Relaxed structures from a DFT study of these cases:
- solid Zn(C8H16NS2)2 (C8H16NS2 has SMILES CCCN(C(=S)[S-])C(C)CC); molecular crystal, 4 formula units per primitive cell, an ordered model of a disordered crystal
- gaseous Zn(C8H16NS2)2 (C8H16NS2 has SMILES CCCN(C(=S)[S-])C(C)CC); 4 formula units per primitive cell, an ordered model of a disordered crystal

They can include metastable forms, forms that only their symmetry keeps from distorting, and reference structures, such as a clean host or a free molecule. Many lattices were held, and may come from another functional.

The crystal (Zn(C8H16NS2)2), relaxed in rev-vdW-DF2 with the lattice free:
{"group": "P2_1/c", "cell": {"a": 14.035, "b": 11.843, "c": 15.155, "beta": 122.3}, "sites": [["C", "4e", 0.0477, 0.6827, 0.9147], ["C", "4e", 0.0798, 0.6595, 0.3172], ["C", "4e", 0.1004, 0.2201, 0.3477], ["C", "4e", 0.1035, 0.0773, 0.2325], ["C", "4e", 0.1124, 0.7217, 0.865], ["C", "4e", 0.1284, 0.1622, 0.4494], ["C", "4e", 0.1407, 0.6262, 0.2625], ["C", "4e", 0.1896, 0.2452, 0.5404], ["C", "4e", 0.3504, 0.0474, 0.7571], ["C", "4e", 0.3697, 0.6476, 0.6261], ["C", "4e", 0.3723, 0.1103, 0.854], ["C", "4e", 0.4058, 0.5979, 0.0744], ["C", "4e", 0.4629, 0.0175, 0.6013], ["C", "4e", 0.4861, 0.6963, 0.4709], ["C", "4e", 0.4872, 0.6887, 0.1484], ["C", "4e", 0.4978, 0.1332, 0.9343], ["H", "4e", 0.0432, 0.1732, 0.6443], ["H", "4e", 0.0448, 0.207, 0.8326], ["H", "4e", 0.05, 0.1326, 0.4422], ["H", "4e", 0.0567, 0.7439, 0.9735], ["H", "4e", 0.0796, 0.6006, 0.9537], ["H", "4e", 0.1031, 0.6598, 0.8062], ["H", "4e", 0.1038, 0.5993, 0.3812], ["H", "4e", 0.1157, 0.5407, 0.2289], ["H", "4e", 0.1238, 0.6859, 0.1999], ["H", "4e", 0.1399, 0.1769, 0.0248], ["H", "4e", 0.1786, 0.2472, 0.8564], ["H", "4e", 0.1811, 0.0871, 0.4629], ["H", "4e", 0.2034, 0.7251, 0.9249], ["H", "4e", 0.2044, 0.2088, 0.6135], ["H", "4e", 0.2322, 0.6257, 0.3199], ["H", "4e", 0.26, 0.0288, 0.704], ["H", "4e", 0.2722, 0.2307, 0.0535], ["H", "4e", 0.3254, 0.191, 0.8317], ["H", "4e", 0.3303, 0.596, 0.0795], ["H", "4e", 0.3404, 0.0614, 0.8951], ["H", "4e", 0.3765, 0.6199, 0.993], ["H", "4e", 0.3771, 0.0983, 0.7133], ["H", "4e", 0.396, 0.5336, 0.2772], ["H", "4e", 0.3966, 0.7122, 0.4121], ["H", "4e", 0.4013, 0.0847, 0.5568], ["H", "4e", 0.4307, 0.1799, 0.344], ["H", "4e", 0.4577, 0.5517, 0.5405], ["H", "4e", 0.4696, 0.222, 0.5066], ["H", "4e", 0.4711, 0.5215, 0.9171], ["H", "4e", 0.4783, 0.1461, 0.066], ["H", "4e", 0.4965, 0.5364, 0.8151], ["H", "4e", 0.4978, 0.1777, 0.2727], ["N", "4e", 0.0441, 0.1474, 0.2545], ["N", "4e", 0.4484, 0.6949, 0.6134], ["S", "4e", 0.0397, 0.5055, 0.6205], ["S", "4e", 0.2488, 0.0672, 0.3125], ["S", "4e", 0.3148, 0.7202, 0.6885], ["S", "4e", 0.3187, 0.5118, 0.5835], ["Zn", "4e", 0.2255, 0.547, 0.673]]}

A free molecule (16 C, 32 H, 2 N, 4 S and 1 Zn atoms), relaxed in rev-vdW-DF2:
55
pbc="F F F"
H -5.244 4.867 -0.975
H -4.462 5.347 -2.497
H -3.517 5.285 -0.99
H 5.907 0.296 3.952
H 5.827 -0.598 2.417
H 5.995 -1.48 3.954
H 0.398 2.531 -5.81
H 0.288 1.06 -4.809
H 0.033 2.655 -4.075
H 1.615 -5.911 2.011
H 2.009 -4.274 1.44
H 0.341 -4.67 1.898
H -4.086 0.653 -5.492
H -4.376 2.191 -4.653
H -4.502 0.648 -3.758
H 1.394 -1.509 5.523
H 2.741 -2.685 5.555
H 1.106 -3.196 6.022
H -1.869 3.784 -2.163
H -2.834 3.681 -3.651
H 3.817 -2.022 1.894
H 3.834 -2.842 3.47
H -3.812 2.788 -0.882
H -4.785 2.823 -2.364
H 3.686 -0.652 4.646
H 3.535 0.189 3.093
H -2.059 2.962 -5.482
H -1.792 1.392 -6.232
H 1.095 -5.034 4.298
H 2.745 -4.617 3.847
H -2.076 0.21 -4.124
H 0.26 -2.82 3.731
S -1.142 1.991 -0.428
S -1.004 -0.44 -2.107
S 2.079 -0.46 0.759
S -0.453 -1.428 1.943
C -1.532 1.197 -1.914
C 1.277 -1.384 1.982
N -2.215 1.846 -2.877
N 1.988 -2.046 2.915
C -4.316 4.786 -1.559
C 5.514 -0.612 3.473
C -0.147 2.056 -4.981
C 1.397 -4.843 2.157
C -3.943 1.185 -4.539
C 1.671 -2.556 5.328
C -2.677 3.224 -2.662
C 3.455 -1.959 2.934
C -3.961 3.326 -1.832
C 3.992 -0.682 3.588
C -1.639 1.957 -5.296
C 1.687 -4.421 3.596
C -2.453 1.241 -4.208
C 1.341 -2.953 3.891
Zn -0.129 -0.077 0.046

A free molecule (16 C, 32 H, 2 N, 4 S and 1 Zn atoms), relaxed in rev-vdW-DF2:
55
pbc="F F F"
H -1.798 2.749 6.43
H -2.737 3.997 5.583
H -1.042 3.696 5.13
H 5.843 0.894 -3.896
H 4.241 0.641 -4.623
H 5.497 -0.61 -4.778
H -4.439 4.42 -0.715
H -3.943 2.733 -1.007
H -3.011 3.752 0.106
H 1.14 -5.303 -3.548
H 1.126 -3.545 -3.29
H 0.809 -4.637 -1.928
H -6.364 1.198 2.389
H -5.372 2.121 3.538
H -4.99 0.406 3.202
H 5.121 -4.557 -0.842
H 5.139 -2.818 -0.452
H 5.438 -3.371 -2.126
H -1.802 3.394 2.749
H -3.528 3.534 3.146
H 2.701 -1.119 -3.69
H 3.948 -2.384 -3.672
H -1.65 1.399 4.302
H -3.34 1.659 4.772
H 5.418 -0.96 -2.255
H 4.143 0.267 -2.137
H -5.01 3.862 1.67
H -5.945 2.872 0.554
H 3.178 -5.54 -2.112
H 3.499 -4.438 -3.447
H -4.461 0.962 0.831
H 2.816 -3.717 -0.544
S -0.388 1.447 1.773
S -2.395 0.013 0.14
S 1.348 0.025 -1.789
S 1.234 -2.127 0.237
C -2.049 1.179 1.372
C 1.941 -1.493 -1.211
N -3.024 1.866 2
N 2.912 -2.148 -1.877
C -1.978 3.21 5.449
C 5.067 0.141 -4.094
C -4.03 3.517 -0.239
C 1.413 -4.508 -2.839
C -5.337 1.348 2.753
C 4.85 -3.557 -1.213
C -2.691 2.823 3.064
C 3.51 -1.562 -3.085
C -2.427 2.169 4.424
C 4.576 -0.5 -2.797
C -4.919 3.059 0.916
C 2.906 -4.552 -2.521
C -4.442 1.762 1.587
C 3.348 -3.507 -1.484
Zn -0.051 -0.163 0.093
